Relaxed structures: Fm-3m ZrO2(111) on R-3m KYS2(0001)

8 cells of ZrO2(111) on 6 of KYS2(0001), with [10-1] along [1-100]; the film is strained by −2.9% and −2.9% in the plane and +3.5% along its normal. The learned potential PET-MAD placed the film on the substrate, for up to three pairs of terminations. DFT then relaxed up to 6 Å on each side of the interface, with the rest of the substrate held and the rest of the film rigid, and the same atoms of each slab alone.

The interface (18 K, 112 O, 36 S, 18 Y and 56 Zr atoms), relaxed in r2SCAN+rVV10:
240
Lattice="-6.0398 -3.4871 0 6.0398 -10.4613 0 0 0 57.6" pbc="T T F"
K 1.987 -10.478 6.936
K -0.027 -6.991 6.936
K -2.04 -3.504 6.936
S 0.005 -11.619 8.811
S -2.008 -8.132 8.811
S 2.004 -8.141 8.774
S -0.009 -4.654 8.774
S -4.022 -4.645 8.811
S -2.022 -1.166 8.774
Y -0.021 -9.311 10.299
Y 4.042 -9.292 10.251
Y -2.035 -5.824 10.299
Y 2.029 -5.805 10.251
Y -4.048 -2.337 10.299
Y 0.015 -2.318 10.251
S 2.028 -10.451 11.765
S 6.023 -10.469 11.766
S 0.015 -6.964 11.765
S 4.01 -6.982 11.766
S -1.998 -3.477 11.765
S 1.997 -3.495 11.766
K 0 -11.624 13.896
K -2.013 -8.136 13.896
K 2.013 -8.136 13.896
K -4.026 -4.649 13.896
K 0 -4.649 13.896
K -2.013 -1.162 13.896
S 0 -9.299 16.047
S 4.026 -9.299 16.047
S -2.013 -5.812 16.047
S 2.013 -5.812 16.047
S -4.027 -2.325 16.047
S 0 -2.325 16.047
Y 2.013 -10.461 17.532
Y 0 -6.974 17.532
Y 4.027 -6.974 17.532
Y -2.013 -3.487 17.532
Y 2.013 -3.487 17.532
Y 0 0 17.532
S 0 -11.624 19.017
S -2.013 -8.136 19.017
S 2.013 -8.136 19.017
S -4.026 -4.649 19.017
S 0 -4.649 19.017
S -2.013 -1.162 19.017
K 0 -9.299 21.168
K 4.026 -9.299 21.168
K -2.013 -5.812 21.168
K 2.013 -5.812 21.168
K -4.027 -2.325 21.168
K 0 -2.325 21.168
S -2 -10.455 23.306
S 2.002 -10.468 23.306
S -4.016 -6.967 23.309
S -0.011 -6.981 23.307
S -6.031 -3.483 23.309
S -2.028 -3.497 23.309
Y -0.019 -11.634 24.821
Y -2.029 -8.149 24.819
Y 2.033 -8.127 24.783
Y -4.052 -4.663 24.822
Y 0.016 -4.639 24.784
Y -1.998 -1.155 24.786
S 2.012 -12.783 26.276
S 0.011 -9.296 26.286
S 4.027 -9.302 26.27
S -2.011 -5.812 26.285
S 2.015 -5.812 26.256
S -0.01 -2.332 26.276
K 2.05 -10.457 28.146
K 0.017 -6.952 28.127
K -2.037 -3.495 28.138
O 2.077 -12.58 30.803
O 5.051 -10.847 30.838
O 2.053 -9.125 30.806
O -0.948 -7.356 30.808
O -3.973 -5.603 30.835
O 2.035 -5.633 30.828
O -0.984 -3.888 30.797
O -0.961 -10.85 30.852
Zr 1.037 -10.851 31.725
Zr -1.976 -9.114 31.659
Zr 4.076 -9.106 31.668
Zr 1.053 -7.358 31.724
Zr -1.981 -5.618 31.697
Zr -4.992 -3.882 31.66
Zr 1.052 -3.879 31.661
Zr -1.978 -2.115 31.72
O -2.979 -7.373 32.439
O 0.041 -2.141 32.441
O 0.057 -12.602 32.453
O 3.049 -10.847 32.48
O 0.041 -9.099 32.463
O 3.056 -7.366 32.455
O 0.037 -5.612 32.464
O -2.981 -3.864 32.466
O 1.035 -10.848 33.903
O -1.974 -9.108 33.883
O 4.076 -9.102 33.884
O 1.046 -7.36 33.9
O -1.981 -5.624 33.887
O -4.999 -3.886 33.886
O 1.052 -3.871 33.884
O -1.964 -2.127 33.9
Zr 0.039 -12.601 34.69
Zr 3.063 -10.844 34.696
Zr 0.033 -9.105 34.697
Zr -2.982 -7.367 34.686
Zr 3.066 -7.362 34.69
Zr 0.039 -5.613 34.691
Zr -2.985 -3.878 34.69
Zr 0.047 -2.134 34.687
O 2.055 -12.595 35.458
O -0.97 -10.85 35.469
O 5.072 -10.848 35.468
O 2.056 -9.105 35.461
O -0.969 -7.361 35.463
O -3.984 -5.62 35.467
O 2.053 -5.618 35.463
O -0.967 -3.88 35.46
O 0.04 -12.594 36.95
O 3.06 -10.85 36.95
O 0.04 -9.107 36.95
O -2.98 -7.363 36.95
O 3.06 -7.363 36.95
O 0.04 -5.62 36.95
O -2.98 -3.876 36.95
O 0.04 -2.133 36.95
Zr 2.054 -12.594 37.729
Zr -0.966 -10.851 37.729
Zr 5.074 -10.851 37.729
Zr 2.054 -9.107 37.729
Zr -0.966 -7.364 37.729
Zr -3.986 -5.62 37.729
Zr 2.054 -5.62 37.729
Zr -0.966 -3.877 37.729
O 1.047 -10.851 38.508
O -1.973 -9.107 38.508
O 4.067 -9.107 38.508
O 1.047 -7.364 38.508
O -1.973 -5.62 38.508
O -4.993 -3.877 38.508
O 1.047 -3.877 38.508
O -1.973 -2.133 38.508
O 2.053 -12.594 39.986
O -0.967 -10.85 39.986
O 5.073 -10.85 39.986
O 2.053 -9.107 39.986
O -0.967 -7.363 39.986
O -3.986 -5.62 39.986
O 2.053 -5.62 39.986
O -0.967 -3.876 39.986
Zr 1.047 -10.851 40.765
Zr -1.973 -9.107 40.765
Zr 4.067 -9.107 40.765
Zr 1.047 -7.364 40.765
Zr -1.973 -5.62 40.765
Zr -4.993 -3.877 40.765
Zr 1.047 -3.877 40.765
Zr -1.973 -2.133 40.765
O 0.04 -12.595 41.544
O 3.06 -10.851 41.544
O 0.04 -9.107 41.544
O -2.98 -7.364 41.544
O 3.06 -7.364 41.544
O 0.04 -5.62 41.544
O -2.98 -3.877 41.544
O 0.04 -2.133 41.544
O 1.047 -10.85 43.022
O -1.973 -9.107 43.022
O 4.067 -9.107 43.022
O 1.047 -7.363 43.022
O -1.973 -5.62 43.022
O -4.993 -3.876 43.022
O 1.047 -3.876 43.022
O -1.973 -2.133 43.022
Zr 0.041 -12.594 43.801
Zr 3.06 -10.851 43.801
Zr 0.041 -9.107 43.801
Zr -2.979 -7.364 43.801
Zr 3.06 -7.364 43.801
Zr 0.04 -5.62 43.801
Zr -2.979 -3.877 43.801
Zr 0.041 -2.133 43.801
O 2.053 -12.595 44.58
O -0.966 -10.851 44.58
O 5.073 -10.851 44.58
O 2.054 -9.107 44.58
O -0.966 -7.364 44.58
O -3.986 -5.62 44.58
O 2.053 -5.62 44.58
O -0.966 -3.877 44.58
O 0.043 -12.596 46.052
O 3.063 -10.852 46.052
O 0.043 -9.109 46.052
O -2.977 -7.365 46.052
O 3.063 -7.365 46.052
O 0.043 -5.622 46.052
O -2.977 -3.878 46.052
O 0.043 -2.135 46.052
Zr 2.054 -12.597 46.828
Zr -0.966 -10.853 46.828
Zr 5.073 -10.853 46.828
Zr 2.053 -9.11 46.828
Zr -0.966 -7.366 46.828
Zr -3.986 -5.623 46.828
Zr 2.053 -5.622 46.828
Zr -0.966 -3.879 46.828
O 1.05 -10.853 47.614
O -1.97 -9.11 47.614
O 4.07 -9.11 47.614
O 1.05 -7.366 47.614
O -1.97 -5.622 47.614
O -4.99 -3.879 47.614
O 1.05 -3.879 47.614
O -1.97 -2.135 47.614
O 2.056 -12.595 49.038
O -0.964 -10.851 49.038
O 5.076 -10.851 49.038
O 2.056 -9.108 49.038
O -0.964 -7.364 49.038
O -3.984 -5.621 49.038
O 2.056 -5.621 49.038
O -0.964 -3.877 49.038
Zr 1.047 -10.855 49.824
Zr -1.973 -9.112 49.824
Zr 4.067 -9.112 49.824
Zr 1.047 -7.368 49.824
Zr -1.973 -5.625 49.824
Zr -4.993 -3.881 49.824
Zr 1.047 -3.881 49.824
Zr -1.973 -2.138 49.824
O 0.043 -12.594 50.675
O 3.063 -10.85 50.675
O 0.043 -9.107 50.675
O -2.977 -7.363 50.675
O 3.063 -7.363 50.675
O 0.043 -5.619 50.675
O -2.977 -3.876 50.675
O 0.043 -2.132 50.675

The strained slab of Fm-3m ZrO2(111) alone (112 O and 56 Zr atoms), relaxed in r2SCAN+rVV10:
168
Lattice="-6.0398 -3.4871 0 6.0398 -10.4613 0 0 0 33.6" pbc="T T F"
O 2.055 -12.596 6.876
O -0.965 -10.853 6.876
O 5.074 -10.853 6.876
O 2.055 -9.109 6.876
O -0.965 -7.366 6.876
O -3.985 -5.622 6.876
O 2.055 -5.622 6.876
O -0.965 -3.878 6.876
Zr 1.047 -10.853 7.723
Zr -1.973 -9.11 7.722
Zr 4.067 -9.11 7.723
Zr 1.047 -7.366 7.722
Zr -1.973 -5.623 7.723
Zr -4.992 -3.879 7.722
Zr 1.047 -3.879 7.722
Zr -1.973 -2.135 7.723
O 0.041 -12.596 8.505
O 3.061 -10.853 8.505
O 0.041 -9.109 8.505
O -2.979 -7.366 8.505
O 3.061 -7.366 8.505
O 0.041 -5.622 8.505
O -2.979 -3.879 8.505
O 0.041 -2.135 8.505
O 1.047 -10.852 9.933
O -1.973 -9.108 9.933
O 4.067 -9.108 9.933
O 1.047 -7.365 9.933
O -1.973 -5.621 9.933
O -4.993 -3.878 9.933
O 1.047 -3.878 9.933
O -1.973 -2.134 9.933
Zr 0.04 -12.596 10.72
Zr 3.06 -10.852 10.72
Zr 0.04 -9.108 10.72
Zr -2.98 -7.365 10.72
Zr 3.06 -7.365 10.72
Zr 0.04 -5.621 10.72
Zr -2.98 -3.878 10.72
Zr 0.04 -2.134 10.72
O 2.054 -12.595 11.504
O -0.966 -10.852 11.504
O 5.074 -10.852 11.504
O 2.054 -9.108 11.504
O -0.966 -7.365 11.504
O -3.986 -5.621 11.504
O 2.054 -5.621 11.504
O -0.966 -3.878 11.504
O 0.04 -12.594 12.984
O 3.06 -10.851 12.984
O 0.04 -9.107 12.984
O -2.98 -7.363 12.984
O 3.06 -7.363 12.984
O 0.04 -5.62 12.984
O -2.98 -3.876 12.984
O 0.04 -2.133 12.984
Zr 2.054 -12.594 13.764
Zr -0.966 -10.851 13.764
Zr 5.074 -10.851 13.764
Zr 2.054 -9.107 13.764
Zr -0.966 -7.364 13.764
Zr -3.986 -5.62 13.764
Zr 2.054 -5.62 13.764
Zr -0.966 -3.877 13.764
O 1.047 -10.851 14.542
O -1.973 -9.108 14.542
O 4.067 -9.108 14.542
O 1.047 -7.364 14.542
O -1.973 -5.62 14.542
O -4.993 -3.877 14.542
O 1.047 -3.877 14.542
O -1.973 -2.133 14.542
O 2.053 -12.594 16.02
O -0.967 -10.851 16.02
O 5.073 -10.851 16.02
O 2.053 -9.107 16.02
O -0.967 -7.363 16.02
O -3.987 -5.62 16.02
O 2.053 -5.62 16.02
O -0.967 -3.876 16.02
Zr 1.047 -10.851 16.799
Zr -1.973 -9.107 16.799
Zr 4.067 -9.107 16.799
Zr 1.047 -7.364 16.799
Zr -1.973 -5.62 16.799
Zr -4.993 -3.877 16.799
Zr 1.047 -3.877 16.799
Zr -1.973 -2.133 16.799
O 0.04 -12.595 17.578
O 3.06 -10.851 17.578
O 0.04 -9.108 17.578
O -2.98 -7.364 17.578
O 3.06 -7.364 17.578
O 0.04 -5.62 17.578
O -2.98 -3.877 17.578
O 0.04 -2.133 17.578
O 1.047 -10.851 19.056
O -1.973 -9.107 19.056
O 4.066 -9.107 19.056
O 1.047 -7.363 19.056
O -1.973 -5.62 19.056
O -4.993 -3.876 19.056
O 1.047 -3.876 19.056
O -1.973 -2.133 19.056
Zr 0.04 -12.594 19.835
Zr 3.06 -10.851 19.835
Zr 0.04 -9.107 19.835
Zr -2.98 -7.364 19.835
Zr 3.06 -7.364 19.835
Zr 0.04 -5.62 19.835
Zr -2.979 -3.877 19.835
Zr 0.04 -2.133 19.835
O 2.053 -12.595 20.614
O -0.966 -10.851 20.614
O 5.073 -10.851 20.614
O 2.053 -9.108 20.614
O -0.967 -7.364 20.614
O -3.986 -5.621 20.614
O 2.053 -5.621 20.614
O -0.966 -3.877 20.614
O 0.043 -12.596 22.086
O 3.063 -10.853 22.086
O 0.043 -9.109 22.086
O -2.977 -7.365 22.086
O 3.063 -7.365 22.086
O 0.043 -5.622 22.086
O -2.977 -3.878 22.086
O 0.043 -2.135 22.086
Zr 2.053 -12.597 22.863
Zr -0.967 -10.853 22.863
Zr 5.073 -10.853 22.863
Zr 2.053 -9.11 22.863
Zr -0.967 -7.366 22.863
Zr -3.986 -5.623 22.863
Zr 2.053 -5.623 22.863
Zr -0.967 -3.879 22.863
O 1.05 -10.853 23.648
O -1.97 -9.11 23.648
O 4.07 -9.11 23.648
O 1.05 -7.366 23.648
O -1.97 -5.623 23.648
O -4.99 -3.879 23.648
O 1.05 -3.879 23.648
O -1.97 -2.135 23.648
O 2.056 -12.595 25.073
O -0.964 -10.852 25.073
O 5.075 -10.852 25.073
O 2.056 -9.108 25.073
O -0.964 -7.365 25.073
O -3.984 -5.621 25.073
O 2.056 -5.621 25.073
O -0.964 -3.877 25.073
Zr 1.047 -10.855 25.859
Zr -1.973 -9.112 25.859
Zr 4.067 -9.112 25.859
Zr 1.047 -7.368 25.859
Zr -1.973 -5.625 25.859
Zr -4.993 -3.881 25.859
Zr 1.047 -3.881 25.859
Zr -1.973 -2.138 25.859
O 0.043 -12.594 26.709
O 3.063 -10.85 26.709
O 0.043 -9.107 26.709
O -2.977 -7.363 26.709
O 3.063 -7.363 26.709
O 0.043 -5.62 26.709
O -2.977 -3.876 26.709
O 0.043 -2.132 26.709
